Relaxed surfaces of KCuO (Cmcm)

Miller indices refer to the conventional cell with roughly a = 5.2 Å, b = 9.2 Å, c = 5.0 Å. A slab's termination, or an adsorbate's site, needn't be the most stable one. Unless it was free, the lattice is the bulk crystal's, which may come from another functional.

A (010) slab (6 Cu, 6 K and 6 O atoms), relaxed in r2SCAN:
18
Lattice="4.882 0 0 0 5.221 0 0 0 29.5496" pbc="T T F"
K 3.661 0 8.011
O 3.661 2.611 8.419
Cu 0.007 2.611 9.744
Cu 2.434 2.611 9.744
O 1.22 2.611 11.102
K 1.22 0 11.786
K 3.661 2.611 12.755
O 3.661 0 13.426
Cu 0 0 14.775
Cu 2.441 0 14.775
O 1.22 0 16.123
K 1.22 2.611 16.795
K 3.661 0 17.764
O 3.661 2.611 18.448
Cu 2.448 2.611 19.806
Cu 4.875 2.611 19.806
O 1.22 2.611 21.131
K 1.22 0 21.538
